Relaxed structures: P63/mcm Zr5Ge3(0001) on Fm-3m ThO2(111)

1 cell of Zr5Ge3(0001) on 4 of ThO2(111), with [2-1-10] along [10-1]; the film is strained by −1.9% and −1.9% in the plane and +1.2% along its normal. The learned potential PET-MAD placed the film on the substrate, for up to three pairs of terminations. DFT then relaxed up to 6 Å on each side of the interface, with the rest of the substrate held and the rest of the film rigid, and the same atoms of each slab alone.

The interface (15 Ge, 48 O, 24 Th and 25 Zr atoms), relaxed in r2SCAN+rVV10:
112
Lattice="7.9049 0 0 -3.9524 6.8458 0 0 0 46.08" pbc="T T F"
O 3.948 0.001 6.777
O 7.9 0.001 6.777
O 1.972 3.424 6.777
O 5.924 3.424 6.777
Th 1.973 1.14 7.513
Th 5.926 1.14 7.513
Th -0.003 4.563 7.513
Th 3.95 4.563 7.513
O -0.001 2.284 8.353
O 3.951 2.284 8.353
O -1.977 5.707 8.353
O 1.975 5.707 8.353
O 1.976 1.141 9.864
O 5.929 1.141 9.864
O 0 4.563 9.864
O 3.953 4.563 9.864
Th -0.002 2.282 10.682
Th 3.95 2.282 10.682
Th -1.978 5.705 10.682
Th 1.974 5.705 10.682
O 0 0 11.498
O 3.952 0 11.498
O -1.976 3.423 11.498
O 1.976 3.423 11.498
O 0 2.282 13.112
O 3.952 2.282 13.112
O -1.976 5.705 13.112
O 1.976 5.705 13.112
Th 0 0 13.919
Th 3.952 0 13.919
Th -1.976 3.423 13.919
Th 1.976 3.423 13.919
O 1.976 1.141 14.725
O 5.929 1.141 14.725
O 0 4.564 14.725
O 3.952 4.564 14.725
O 0 0 16.339
O 3.952 0 16.339
O -1.976 3.423 16.339
O 1.976 3.423 16.339
Th 1.976 1.141 17.146
Th 5.929 1.141 17.146
Th 0 4.564 17.146
Th 3.952 4.564 17.146
O 0 2.282 17.953
O 3.952 2.282 17.953
O -1.976 5.705 17.953
O 1.976 5.705 17.953
O 1.982 1.151 19.582
O 5.919 1.176 19.566
O -0.025 4.546 19.56
O 3.976 4.536 19.552
Th 1.974 5.712 20.329
Th -0.003 2.276 20.372
Th 3.948 2.274 20.394
Th -1.97 5.712 20.387
O 3.935 6.806 21.09
O 1.987 3.468 21.159
O 0.023 6.821 21.173
O 5.899 3.444 21.303
O 0.129 2.157 22.711
O 1.986 5.793 22.747
O 3.836 2.148 22.843
O -1.992 5.922 22.842
Th 1.891 3.481 23.523
Th 3.92 6.813 23.529
Th 0.11 6.809 23.634
Th 5.883 3.459 23.685
O -0.06 4.56 23.951
O 3.819 4.468 24.286
O 6.106 1.268 24.441
O -3.698 6.472 25.804
Ge 1.763 2.125 26.27
Zr 6.913 1.192 26.571
Zr 3.275 4.712 26.575
Ge 0.969 6.216 26.715
Ge 5.711 3.641 26.829
Zr -1.886 6.3 26.867
Zr 0.301 3.885 27.818
Zr 4.019 1.753 27.85
Zr 1.178 1.146 29.356
Ge 6.53 2.127 29.353
Ge 2.615 3.63 29.386
Ge -0.642 6.28 29.441
Zr 2.131 6.299 29.438
Zr 5.152 4.582 29.49
Zr 4.154 1.723 30.804
Zr 0.191 3.98 30.792
Zr 7.115 1.16 32.24
Ge 1.747 2.105 32.239
Ge 5.7 3.612 32.24
Zr 3.163 4.554 32.239
Zr -1.752 6.283 32.241
Ge 1.078 6.281 32.239
Zr 4.159 1.717 33.655
Zr 0.207 4 33.654
Zr 1.201 1.146 35.091
Ge 6.564 2.11 35.082
Ge 2.609 3.588 35.082
Zr 5.158 4.543 35.109
Ge -0.644 6.274 35.084
Zr 2.177 6.273 35.089
Zr 4.163 1.703 36.506
Zr 0.211 3.986 36.509
Zr 7.137 1.115 37.718
Zr 3.182 4.564 37.721
Zr -1.785 6.263 37.721
Ge 1.779 2.135 38.027
Ge 5.734 3.543 38.033
Ge 1.025 6.265 38.035
Zr 4.158 1.7 39.306
Zr 0.213 3.976 39.306

The strained slab of P63/mcm Zr5Ge3(0001) alone (15 Ge and 25 Zr atoms), relaxed in r2SCAN+rVV10:
40
Lattice="7.9049 0 0 -3.9524 6.8458 0 0 0 25.92" pbc="T T F"
Ge 1.753 2.211 6.535
Ge 1.148 6.423 6.546
Ge 5.71 3.781 6.589
Zr 7.121 1.353 6.713
Zr -1.699 6.423 6.734
Zr 3.19 4.693 6.753
Zr 4.173 1.839 7.815
Zr 0.254 4.146 7.81
Zr 1.216 1.273 9.405
Ge 6.595 2.255 9.38
Ge 2.637 3.727 9.395
Zr 5.192 4.674 9.438
Ge -0.622 6.416 9.391
Zr 2.186 6.418 9.417
Zr 4.193 1.845 10.809
Zr 0.228 4.133 10.808
Zr 7.146 1.294 12.234
Ge 1.778 2.239 12.233
Ge 5.731 3.747 12.233
Zr 3.194 4.689 12.233
Zr -1.721 6.418 12.235
Ge 1.109 6.416 12.233
Zr 4.19 1.852 13.648
Zr 0.238 4.134 13.648
Zr 1.232 1.281 15.085
Ge 6.595 2.245 15.076
Ge 2.64 3.723 15.076
Zr 5.189 4.678 15.103
Ge -0.613 6.408 15.078
Zr 2.208 6.408 15.083
Zr 4.194 1.837 16.5
Zr 0.242 4.12 16.502
Zr 7.168 1.25 17.712
Zr 3.213 4.699 17.715
Zr -1.754 6.398 17.715
Ge 1.81 2.269 18.021
Ge 5.766 3.678 18.026
Ge 1.056 6.4 18.029
Zr 4.189 1.834 19.3
Zr 0.244 4.11 19.3

The interface (15 Ge, 48 O, 24 Th and 25 Zr atoms), relaxed in r2SCAN+rVV10:
112
Lattice="7.9049 0 0 -3.9524 6.8458 0 0 0 46.08" pbc="T T F"
O 3.948 0.001 6.969
O 7.9 0.001 6.969
O 1.972 3.424 6.969
O 5.924 3.424 6.969
Th 1.973 1.14 7.704
Th 5.926 1.14 7.704
Th -0.003 4.563 7.704
Th 3.95 4.563 7.704
O -0.001 2.284 8.545
O 3.951 2.284 8.545
O -1.977 5.707 8.545
O 1.975 5.707 8.545
O 1.976 1.141 10.056
O 5.929 1.141 10.056
O 0 4.563 10.056
O 3.953 4.563 10.056
Th -0.002 2.282 10.873
Th 3.95 2.282 10.873
Th -1.978 5.705 10.873
Th 1.974 5.705 10.873
O 0 0 11.69
O 3.952 0 11.69
O -1.976 3.423 11.69
O 1.976 3.423 11.69
O 0 2.282 13.304
O 3.952 2.282 13.304
O -1.976 5.705 13.304
O 1.976 5.705 13.304
Th 0 0 14.111
Th 3.952 0 14.111
Th -1.976 3.423 14.111
Th 1.976 3.423 14.111
O 1.976 1.141 14.917
O 5.929 1.141 14.917
O 0 4.564 14.917
O 3.952 4.564 14.917
O 0 0 16.531
O 3.952 0 16.531
O -1.976 3.423 16.531
O 1.976 3.423 16.531
Th 1.976 1.141 17.338
Th 5.929 1.141 17.338
Th 0 4.564 17.338
Th 3.952 4.564 17.338
O 0 2.282 18.145
O 3.952 2.282 18.145
O -1.976 5.705 18.145
O 1.976 5.705 18.145
O -0.001 4.563 19.74
O 1.998 1.153 19.759
O 5.908 1.155 19.758
O 3.954 4.538 19.758
Th 3.953 2.282 20.524
Th 0 2.254 20.578
Th -1.996 5.72 20.577
Th 1.997 5.718 20.573
O 3.95 6.842 21.287
O -1.92 3.455 21.4
O 1.925 3.452 21.391
O 0.001 6.787 21.396
O 3.954 2.281 22.81
O 0.014 2.095 23.088
O -2.12 5.813 23.087
O 2.12 5.794 23.075
Th 2.016 3.399 23.735
Th 5.891 3.407 23.744
Th 3.959 0.044 23.75
Th 3.936 6.827 24.075
O -0.001 4.548 24.438
O 2.312 1.324 24.732
O 5.66 1.315 24.685
O 3.947 4.283 24.651
Zr 3.939 2.297 26.31
Zr 0.024 4.54 26.511
Ge -2.372 4.131 27.722
Ge 0.833 6.82 27.705
Ge 1.556 2.713 27.776
Zr 6.922 1.685 28.008
Zr 2.998 5.161 27.962
Zr -1.984 6.834 28.005
Zr 3.969 2.261 29.225
Zr -0.007 4.565 29.322
Ge 3.082 0.004 30.697
Zr 0.992 1.708 30.705
Ge 6.361 2.651 30.694
Ge 2.422 4.148 30.665
Zr -2.942 5.099 30.7
Zr 1.954 6.832 30.699
Zr 3.961 2.276 32.107
Zr 0.009 4.558 32.107
Zr -0.988 1.718 33.522
Ge 1.549 2.663 33.521
Ge -2.403 4.171 33.522
Zr 2.965 5.113 33.521
Zr -1.95 6.842 33.524
Ge 0.88 6.84 33.521
Zr 3.963 2.276 34.938
Zr 0.009 4.558 34.938
Zr 0.996 1.705 36.321
Zr -2.958 5.132 36.323
Zr 1.985 6.842 36.317
Ge -1.545 2.685 36.384
Ge 2.408 4.152 36.381
Ge -0.84 6.84 36.383
Zr 3.96 2.276 37.888
Zr 0.01 4.558 37.89
Zr -0.979 1.709 39.06
Ge 1.55 2.658 39.118
Ge -2.404 4.174 39.115
Zr 2.97 5.125 39.059
Zr -1.964 6.841 39.064
Ge 0.887 6.84 39.111

The strained slab of P63/mcm Zr5Ge3(0001) alone (15 Ge and 25 Zr atoms), relaxed in r2SCAN+rVV10:
40
Lattice="7.9049 0 0 -3.9524 6.8458 0 0 0 25.92" pbc="T T F"
Zr 3.923 2.328 6.608
Zr 0.067 4.552 6.609
Ge 4.793 0.012 7.831
Ge -2.374 4.151 7.832
Ge 1.572 2.708 7.907
Zr -0.985 1.716 8.238
Zr 2.998 5.179 8.184
Zr -1.963 6.843 8.24
Zr 3.975 2.278 9.415
Zr -0.001 4.575 9.415
Ge 2.415 4.166 10.846
Ge 3.092 0.004 10.888
Zr 5.907 0.002 10.868
Zr 0.999 1.713 10.891
Ge -1.529 2.673 10.887
Zr -2.939 5.11 10.871
Zr 3.967 2.29 12.276
Zr 0.014 4.572 12.276
Zr 2.008 0.01 13.693
Ge 4.838 0.008 13.691
Zr -0.982 1.732 13.692
Ge 1.555 2.677 13.691
Ge -2.397 4.185 13.691
Zr 2.97 5.127 13.691
Zr 3.969 2.29 15.108
Zr 0.015 4.572 15.108
Zr 5.943 0.01 16.486
Zr 1.001 1.719 16.491
Zr -2.952 5.146 16.492
Ge 3.118 0.008 16.553
Ge -1.539 2.699 16.554
Ge 2.414 4.165 16.551
Zr 3.966 2.29 18.058
Zr 0.016 4.572 18.06
Zr 1.994 0.009 19.234
Zr -0.973 1.723 19.23
Zr 2.976 5.139 19.229
Ge 4.845 0.008 19.281
Ge 1.556 2.672 19.288
Ge -2.398 4.188 19.285

The interface (15 Ge, 48 O, 24 Th and 25 Zr atoms), relaxed in r2SCAN+rVV10:
112
Lattice="7.9049 0 0 -3.9524 6.8458 0 0 0 46.08" pbc="T T F"
O 3.948 0.001 6.655
O 7.9 0.001 6.655
O 1.972 3.424 6.655
O 5.924 3.424 6.655
Th 1.973 1.14 7.391
Th 5.926 1.14 7.391
Th -0.003 4.563 7.391
Th 3.95 4.563 7.391
O -0.001 2.284 8.231
O 3.951 2.284 8.231
O -1.977 5.707 8.231
O 1.975 5.707 8.231
O 1.976 1.141 9.742
O 5.929 1.141 9.742
O 0 4.563 9.742
O 3.953 4.563 9.742
Th -0.002 2.282 10.56
Th 3.95 2.282 10.56
Th -1.978 5.705 10.56
Th 1.974 5.705 10.56
O 0 0 11.377
O 3.952 0 11.377
O -1.976 3.423 11.377
O 1.976 3.423 11.377
O 0 2.282 12.99
O 3.952 2.282 12.99
O -1.976 5.705 12.99
O 1.976 5.705 12.99
Th 0 0 13.797
Th 3.952 0 13.797
Th -1.976 3.423 13.797
Th 1.976 3.423 13.797
O 1.976 1.141 14.604
O 5.929 1.141 14.604
O 0 4.564 14.604
O 3.952 4.564 14.604
O 0 0 16.217
O 3.952 0 16.217
O -1.976 3.423 16.217
O 1.976 3.423 16.217
Th 1.976 1.141 17.024
Th 5.929 1.141 17.024
Th 0 4.564 17.024
Th 3.952 4.564 17.024
O 0 2.282 17.831
O 3.952 2.282 17.831
O -1.976 5.705 17.831
O 1.976 5.705 17.831
O 1.977 1.141 19.434
O 5.928 1.115 19.444
O 0.022 4.577 19.444
O 3.931 4.578 19.445
Th -0.017 2.293 20.241
Th 3.968 2.294 20.242
Th -1.976 5.684 20.242
Th 1.976 5.704 20.265
O -1.976 3.422 20.971
O 0.017 0.014 21.078
O 3.934 0.011 21.079
O 1.978 3.402 21.079
O 4.07 2.332 22.665
O -0.097 2.365 22.659
O -2.001 5.576 22.66
O 1.976 5.7 22.684
Th 0.09 0.005 23.431
Th 3.913 0.086 23.436
Th 1.924 3.349 23.448
Th -1.976 3.421 23.599
O 1.976 1.139 23.889
O 6.232 1.05 24.476
O 3.718 4.332 24.511
O -0.093 4.903 24.513
Zr 1.987 5.717 25.542
Zr 6.811 1.679 26.714
Ge 1.151 3.308 26.741
Zr 3.994 3.541 26.699
Zr -0.911 5.038 26.696
Ge 4.269 0.765 26.78
Ge -3.439 6.192 26.786
Zr 1.981 1.155 28.062
Zr 1.978 5.696 28.175
Ge -0.422 0.764 29.539
Ge 2.863 3.412 29.549
Zr 4.96 1.722 29.581
Zr 0.012 3.43 29.59
Zr -2.964 5.153 29.597
Ge -0.434 6.119 29.554
Zr 1.984 5.702 30.948
Zr 1.971 1.151 30.967
Ge 4.388 0.757 32.39
Zr -0.979 1.7 32.39
Ge 1.106 3.426 32.391
Zr 3.937 3.425 32.391
Zr -0.981 5.154 32.392
Ge -3.518 6.095 32.39
Zr 1.977 1.144 33.806
Zr 1.976 5.708 33.805
Ge -0.408 0.756 35.24
Zr 4.936 1.697 35.229
Zr 0.013 3.435 35.238
Ge 2.827 3.408 35.243
Zr 4.918 5.154 35.242
Ge -0.452 6.116 35.239
Zr 1.971 5.714 36.596
Zr 1.976 1.146 36.807
Zr -0.993 1.742 37.877
Zr 3.976 3.422 37.874
Zr -1.013 5.118 37.874
Ge 4.391 0.711 38.096
Ge 1.149 3.459 38.09
Ge 4.34 6.124 38.099
Zr 1.973 5.709 39.394

The strained slab of P63/mcm Zr5Ge3(0001) alone (15 Ge and 25 Zr atoms), relaxed in r2SCAN+rVV10:
40
Lattice="7.9049 0 0 -3.9524 6.8458 0 0 0 28" pbc="T T F"
Zr 2.014 5.69 6.997
Ge 4.413 0.72 8.211
Ge 1.141 3.414 8.205
Ge -3.512 6.089 8.246
Zr -0.949 1.692 8.549
Zr 3.996 3.406 8.531
Zr -0.986 5.1 8.546
Zr 2.016 1.125 9.569
Zr 1.992 5.691 9.757
Ge -0.382 0.741 11.177
Zr 4.976 1.696 11.174
Zr 0.055 3.413 11.167
Ge 2.866 3.387 11.161
Zr -2.957 5.15 11.185
Ge -0.424 6.107 11.178
Zr 1.999 1.138 12.582
Zr 2.002 5.687 12.57
Ge 4.409 0.741 13.999
Zr -0.958 1.683 14
Ge 1.127 3.41 14
Zr 3.959 3.409 14
Zr -0.96 5.137 14.002
Ge -3.496 6.079 14
Zr 1.998 1.128 15.415
Zr 1.997 5.692 15.415
Ge -0.387 0.74 16.849
Zr 4.957 1.68 16.839
Zr 0.035 3.418 16.847
Ge -0.431 6.1 16.849
Ge 2.848 3.391 16.853
Zr -2.966 5.137 16.851
Zr 1.992 5.698 18.206
Zr 1.997 1.13 18.417
Zr -0.972 1.726 19.486
Zr 3.997 3.406 19.484
Zr -0.991 5.102 19.484
Ge 4.412 0.694 19.706
Ge 1.17 3.443 19.7
Ge 4.361 6.107 19.709
Zr 1.994 5.693 21.004
